Relaxed structures: P4/mmm MnPt(110) on Fm-3m ThO2(110)

3 cells of MnPt(110) on 2 of ThO2(110), with [1-10] along [1-10]; the film is strained by +2.1% and −1.1% in the plane and −0.6% along its normal. The learned potential PET-MAD placed the film on the substrate, for up to three pairs of terminations. DFT then relaxed up to 6 Å on each side of the interface, with the rest of the substrate held and the rest of the film rigid, and the same atoms of each slab alone.

The interface (18 Mn, 40 O, 18 Pt and 20 Th atoms), relaxed in r2SCAN+rVV10:
96
Lattice="3.9524 0 0 0 11.1792 0 0 0 44.8" pbc="T T F"
O 0 1.472 7.267
O 0 4.104 7.269
O 0 7.061 7.267
O 0 9.694 7.269
Th 1.982 2.789 7.373
Th 1.982 8.378 7.373
Th 0.002 5.585 9.043
Th 0.002 11.175 9.043
O 1.979 1.411 9.168
O 1.977 4.168 9.169
O 1.979 7 9.168
O 1.977 9.758 9.169
O 3.951 1.395 11.143
O 3.952 4.188 11.141
O 3.951 6.985 11.143
O 3.952 9.777 11.141
Th 1.978 2.793 11.162
Th 1.978 8.383 11.162
Th 0 0 13.112
O 1.976 1.397 13.112
O 1.976 4.192 13.112
Th 0 5.59 13.112
O 1.976 6.987 13.112
O 1.976 9.782 13.112
O 0 1.397 15.088
Th 1.976 2.795 15.088
O 0 4.192 15.088
O 0 6.987 15.088
Th 1.976 8.384 15.088
O 0 9.782 15.088
Th 0 0 17.065
O 1.976 1.397 17.065
O 1.976 4.192 17.065
Th 0 5.59 17.065
O 1.976 6.987 17.065
O 1.976 9.782 17.065
O 0 1.397 19.041
Th 1.976 2.795 19.041
O 0 4.192 19.041
O 0 6.987 19.041
Th 1.976 8.384 19.041
O 0 9.782 19.041
O 1.976 1.371 20.973
O 1.976 4.218 20.972
Th 0 5.618 20.995
Th 0 11.151 20.998
O 1.976 7.008 21.061
O 1.976 9.761 21.063
O 0 1.395 22.918
Th 1.976 2.795 22.933
O 0 4.194 22.914
O 0 7.001 23.053
O 0 9.774 23.062
Th 1.976 8.383 23.158
Th 0 0.108 24.868
O 1.976 1.47 24.861
O 1.976 4.119 24.854
Th 0 5.486 24.86
O 1.976 6.825 25.069
O 1.976 9.936 25.082
Mn 1.976 2.807 26.6
Mn 1.976 6.705 27.182
Mn 1.976 9.993 27.16
Pt 0 0.893 27.566
Pt 0 4.662 27.561
Pt 0 8.358 27.574
Pt 1.976 0.893 29.364
Mn 0 2.778 29.358
Pt 1.976 4.659 29.369
Mn 0 6.518 29.412
Mn 0 10.209 29.404
Pt 1.976 8.364 29.451
Mn 1.976 2.773 31.341
Pt 0 0.924 31.377
Pt 0 4.624 31.381
Mn 1.976 6.483 31.38
Pt 0 8.367 31.417
Mn 1.976 10.248 31.377
Pt 1.976 0.912 33.375
Mn 0 2.775 33.375
Pt 1.976 4.638 33.375
Mn 0 6.501 33.375
Pt 1.976 8.364 33.375
Mn 0 10.228 33.375
Pt 0 0.912 35.361
Mn 1.976 2.775 35.361
Pt 0 4.638 35.361
Mn 1.976 6.501 35.361
Pt 0 8.364 35.361
Mn 1.976 10.228 35.361
Pt 1.976 0.912 37.348
Mn 0 2.775 37.348
Pt 1.976 4.638 37.348
Mn 0 6.501 37.348
Pt 1.976 8.364 37.348
Mn 0 10.228 37.348

The strained slab of P4/mmm MnPt(110) alone (18 Mn and 18 Pt atoms), relaxed in r2SCAN+rVV10:
36
Lattice="3.9524 0 0 0 11.1792 0 0 0 23.04" pbc="T T F"
Mn 1.98 2.793 6.49
Mn 1.98 6.52 6.49
Mn 1.98 10.246 6.49
Pt 0.003 0.93 6.649
Pt 0.003 4.656 6.649
Pt 0.003 8.383 6.649
Pt 1.979 0.93 8.544
Mn 0.003 2.793 8.532
Pt 1.979 4.657 8.544
Mn 0.003 6.52 8.532
Pt 1.979 8.383 8.544
Mn 0.003 10.246 8.532
Pt 0.003 0.93 10.525
Mn 1.979 2.793 10.527
Pt 0.003 4.656 10.525
Mn 1.979 6.519 10.527
Pt 0.003 8.383 10.525
Mn 1.979 10.246 10.527
Pt 1.98 0.93 12.513
Mn 0.003 2.793 12.513
Pt 1.98 4.656 12.513
Mn 0.003 6.519 12.513
Pt 1.98 8.383 12.513
Mn 0.003 10.246 12.513
Pt 0.003 0.93 14.5
Mn 1.98 2.793 14.5
Pt 0.003 4.656 14.5
Mn 1.98 6.519 14.5
Pt 0.003 8.383 14.5
Mn 1.98 10.246 14.5
Pt 1.98 0.93 16.486
Mn 0.003 2.793 16.486
Pt 1.98 4.656 16.486
Mn 0.003 6.519 16.486
Pt 1.98 8.383 16.486
Mn 0.003 10.246 16.486
